Relaxed structures: Pna21 MgSiN2(100) on 4H SiC(10-10)

2 cells of MgSiN2(100) on 2 of SiC(10-10), with [010] along [1-210]; the film is strained by +1.2% and −4.6% in the plane and +1.8% along its normal. The learned potential PET-MAD placed the film on the substrate, for up to three pairs of terminations. DFT then relaxed up to 6 Å on each side of the interface, with the rest of the substrate held and the rest of the film rigid, and the same atoms of each slab alone.

The interface (56 C, 28 Mg, 56 N and 84 Si atoms), relaxed in r2SCAN+rVV10:
224
Lattice="6.1479 0 0 0 10.0628 0 0 0 50.4" pbc="T T F"
C 1.536 0.694 6.999
C 4.61 0.694 6.999
Si 1.536 2.399 7.061
Si 4.61 2.399 7.061
C 3.072 3.258 7.618
C 6.146 3.258 7.618
Si 3.072 9.985 7.609
Si 6.146 9.985 7.609
C 3.071 8.194 7.846
C 6.146 8.194 7.846
Si 3.072 5.066 7.915
Si 6.146 5.066 7.915
Si 1.535 7.62 8.58
Si 4.609 7.62 8.58
C 1.536 5.689 8.652
C 4.61 5.689 8.652
C 3.073 0.627 9.526
C 6.147 0.627 9.526
Si 0 2.467 9.561
Si 3.074 2.467 9.561
Si 1.536 0.002 10.397
Si 4.61 0.002 10.397
C 1.536 3.169 10.385
C 4.61 3.169 10.385
C 1.536 8.179 10.434
C 4.61 8.179 10.434
Si 1.537 5.047 10.457
Si 4.611 5.047 10.457
C 3.073 5.664 11.302
C 6.147 5.664 11.302
Si 0 7.579 11.295
Si 3.074 7.579 11.295
C 1.537 0.625 12.191
C 4.611 0.625 12.191
Si 1.537 2.516 12.191
Si 4.611 2.516 12.191
Si 0 0.001 13.078
Si 3.074 0.001 13.078
C 0 3.147 13.078
C 3.074 3.147 13.078
Si 0 5.033 13.078
Si 3.074 5.033 13.078
C 0 8.178 13.078
C 3.074 8.178 13.078
C 1.537 5.656 13.965
C 4.611 5.656 13.965
Si 1.537 7.548 13.965
Si 4.611 7.548 13.965
C 0 0.625 14.853
C 3.074 0.625 14.853
Si 0 2.516 14.853
Si 3.074 2.516 14.853
Si 1.537 0.001 15.74
Si 4.611 0.001 15.74
C 1.537 3.147 15.74
C 4.611 3.147 15.74
Si 1.537 5.033 15.74
Si 4.611 5.033 15.74
C 1.537 8.178 15.74
C 4.611 8.178 15.74
C 0 5.656 16.628
C 3.074 5.656 16.628
Si 0 7.548 16.628
Si 3.074 7.548 16.628
C 1.537 0.625 17.515
C 4.611 0.625 17.515
Si 1.537 2.516 17.515
Si 4.611 2.516 17.515
Si 0 0.001 18.402
Si 3.074 0.001 18.402
C 0 3.147 18.402
C 3.074 3.147 18.402
Si 0 5.033 18.402
Si 3.074 5.033 18.402
C 0 8.178 18.402
C 3.074 8.178 18.402
C 1.537 5.656 19.29
C 4.611 5.656 19.29
Si 1.537 7.548 19.29
Si 4.611 7.548 19.29
C 3.072 0.637 20.19
C 6.131 0.628 20.198
Si 3.073 2.533 20.196
Si 6.144 2.526 20.192
Si 1.537 0.003 21.044
C 1.529 3.147 21.054
C 4.614 3.143 21.079
Si 1.546 5.031 21.052
Si 4.615 5.035 21.078
C 1.55 8.193 21.057
C 4.613 8.187 21.073
Si 4.586 10.059 21.08
C 0.029 5.664 21.922
C 3.064 5.668 21.908
Si 0.018 7.531 21.914
Si 3.079 7.538 21.963
C 1.511 0.644 22.836
Si 1.538 2.539 22.892
C 4.538 0.629 22.979
Si 4.587 2.529 22.953
Si 6.133 9.964 23.452
C 3.057 3.198 23.596
C 6.144 3.214 23.576
Si 3.104 5.038 23.709
Si 0.009 5.056 23.739
C 0.036 8.177 23.708
C 3.085 8.173 23.748
Si 2.93 10.03 23.869
C 4.62 5.704 24.444
C 1.585 5.662 24.619
Si 1.572 7.513 24.602
Si 4.649 7.5 24.605
Mg 4.682 0.31 26.231
N 4.794 2.651 26.24
N 4.836 8.126 26.214
Mg 4.681 4.743 26.307
N 1.508 8.188 26.267
Si 1.854 9.957 26.316
Si 1.574 5.009 26.406
N 1.442 3.324 26.457
N 0.426 0.671 26.81
Si 0.138 2.42 27.01
N 0.187 5.788 27.094
Si 0.038 7.504 27.135
Mg 3.086 2.487 27.203
Mg 3.223 7.483 27.274
N 3.041 0.35 27.441
N 2.986 5.436 27.372
N 0.024 2.782 28.789
N 0 8.006 28.796
Mg 0.21 0.042 28.865
Mg 0.169 4.909 28.936
Si 3.215 4.948 29.043
N 3.405 3.218 29.131
Si 3.233 9.952 29.097
N 3.375 8.226 29.164
N 4.621 0.675 29.709
N 4.612 5.733 29.698
Si 4.781 2.406 29.787
Si 4.783 7.465 29.803
Mg 1.698 2.464 29.932
Mg 1.651 7.484 29.931
N 1.853 5.395 30.047
N 1.871 0.376 30.057
N 4.942 2.878 31.49
N 4.942 7.909 31.49
Mg 4.75 4.976 31.612
Mg 4.75 10.008 31.612
Si 1.7 4.933 31.727
Si 1.7 9.965 31.727
N 1.53 3.208 31.824
N 1.53 8.24 31.824
N 0.32 0.69 32.39
N 0.32 5.721 32.39
Si 0.155 2.417 32.486
Si 0.155 7.448 32.486
Mg 3.253 2.459 32.597
Mg 3.253 7.49 32.597
N 3.065 0.366 32.72
N 3.065 5.398 32.72
N 6.138 2.882 34.17
N 6.138 7.914 34.17
Mg 0.181 4.973 34.293
Mg 0.181 10.005 34.293
Si 3.23 4.934 34.404
Si 3.23 9.965 34.404
N 3.393 3.205 34.5
N 3.393 8.237 34.5
N 4.606 0.692 35.066
N 4.606 5.724 35.066
Si 4.773 2.417 35.162
Si 4.773 7.449 35.162
Mg 1.675 2.461 35.279
Mg 1.675 7.493 35.279
N 1.869 0.363 35.4
N 1.869 5.394 35.4
N 4.942 2.878 36.846
N 4.942 7.909 36.846
Mg 4.75 4.976 36.968
Mg 4.75 10.008 36.968
Si 1.7 4.933 37.084
Si 1.7 9.965 37.084
N 1.53 3.208 37.181
N 1.53 8.24 37.181
N 0.32 0.69 37.746
N 0.32 5.721 37.746
Si 0.155 2.417 37.843
Si 0.155 7.448 37.843
Mg 3.253 2.459 37.953
Mg 3.253 7.49 37.953
N 3.065 0.366 38.076
N 3.065 5.398 38.076
N 6.139 2.879 39.533
N 6.139 7.91 39.533
Mg 0.172 4.97 39.655
Mg 0.172 10.002 39.655
N 3.402 3.216 39.838
Si 3.215 4.947 39.768
N 3.402 8.247 39.838
Si 3.215 9.979 39.768
N 4.605 0.691 40.421
N 4.605 5.723 40.421
Si 4.755 2.404 40.484
Si 4.755 7.435 40.484
Mg 1.724 2.451 40.579
Mg 1.724 7.483 40.579
N 1.842 0.344 40.748
N 1.842 5.376 40.748
N 4.914 2.901 42.199
N 4.914 7.933 42.199
Mg 4.738 4.969 42.398
Mg 4.738 10.001 42.398
Si 1.794 4.984 42.522
Si 1.794 10.015 42.522
N 1.567 3.216 42.578
N 1.567 8.248 42.578
Si 0.21 2.298 42.807
Si 0.21 7.329 42.807
N 0.32 0.694 43.071
N 0.32 5.725 43.071
N 3.128 0.381 43.405
Mg 3.246 2.369 43.372
N 3.128 5.412 43.405
Mg 3.246 7.401 43.372

The strained slab of Pna21 MgSiN2(100) alone (28 Mg, 56 N and 28 Si atoms), relaxed in r2SCAN+rVV10:
112
Lattice="6.1479 0 0 0 10.0628 0 0 0 30.24" pbc="T T F"
N 4.884 2.899 6.494
Mg 4.768 4.888 6.522
N 4.884 7.93 6.494
Mg 4.768 9.919 6.522
N 1.545 3.211 6.831
N 1.545 8.242 6.831
Si 1.656 4.816 7.085
Si 1.656 9.847 7.085
N 0.298 0.7 7.32
N 0.298 5.732 7.32
Si 0.075 2.466 7.375
Si 0.075 7.497 7.375
Mg 3.273 2.453 7.497
Mg 3.273 7.485 7.497
N 3.1 0.386 7.703
N 3.1 5.418 7.703
N 0.026 2.852 9.151
N 0.026 7.884 9.151
Mg 0.143 4.957 9.313
Mg 0.143 9.988 9.313
Si 3.259 4.915 9.415
Si 3.259 9.946 9.415
N 3.412 3.199 9.476
N 3.412 8.23 9.476
N 4.613 0.69 10.061
Si 4.802 2.422 10.129
N 4.613 5.722 10.061
Si 4.802 7.454 10.129
Mg 1.696 2.452 10.245
Mg 1.696 7.483 10.245
N 1.875 0.355 10.369
N 1.875 5.387 10.369
N 4.956 2.872 11.825
N 4.956 7.903 11.825
Mg 4.764 4.97 11.947
Mg 4.764 10.002 11.947
Si 1.714 4.927 12.062
Si 1.714 9.959 12.062
N 1.544 3.203 12.159
N 1.544 8.234 12.159
N 0.334 0.684 12.725
N 0.334 5.715 12.725
Si 0.17 2.411 12.821
Si 0.17 7.442 12.821
Mg 3.267 2.453 12.932
Mg 3.267 7.484 12.932
N 3.079 0.36 13.055
N 3.079 5.392 13.055
N 0.004 2.876 14.505
N 0.004 7.908 14.505
Mg 0.195 4.967 14.628
Mg 0.195 9.999 14.628
Si 3.244 4.928 14.739
Si 3.244 9.959 14.739
N 3.407 3.199 14.835
N 3.407 8.231 14.835
N 4.62 0.686 15.4
N 4.62 5.718 15.4
Si 4.787 2.411 15.497
Si 4.787 7.443 15.497
Mg 1.689 2.455 15.614
Mg 1.689 7.487 15.614
N 1.884 0.357 15.735
N 1.884 5.388 15.735
N 4.956 2.872 17.181
N 4.956 7.903 17.181
Mg 4.764 4.97 17.303
Mg 4.764 10.002 17.303
Si 1.714 4.927 17.419
Si 1.714 9.959 17.419
N 1.544 3.203 17.516
N 1.544 8.234 17.516
N 0.334 0.684 18.081
N 0.334 5.715 18.081
Si 0.17 2.411 18.178
Si 0.17 7.442 18.178
Mg 3.267 2.453 18.288
Mg 3.267 7.484 18.288
N 3.079 0.36 18.411
N 3.079 5.392 18.411
N 0.005 2.873 19.868
N 0.005 7.904 19.868
Mg 0.186 4.965 19.99
Mg 0.186 9.996 19.99
Si 3.23 4.941 20.103
Si 3.23 9.973 20.103
N 3.416 3.21 20.173
N 3.416 8.242 20.173
N 4.62 0.685 20.756
Si 4.769 2.398 20.819
N 4.62 5.717 20.756
Si 4.769 7.43 20.819
Mg 1.738 2.446 20.914
Mg 1.738 7.477 20.914
N 1.856 0.338 21.083
N 1.856 5.37 21.083
N 4.928 2.896 22.534
N 4.928 7.927 22.534
Mg 4.752 4.963 22.733
Mg 4.752 9.995 22.733
N 1.581 3.21 22.913
Si 1.808 4.978 22.857
N 1.581 8.242 22.913
Si 1.808 10.009 22.857
Si 0.224 2.292 23.142
Si 0.224 7.323 23.142
N 0.334 0.688 23.406
N 0.334 5.719 23.406
N 3.143 0.375 23.74
Mg 3.26 2.364 23.707
N 3.143 5.406 23.74
Mg 3.26 7.395 23.707
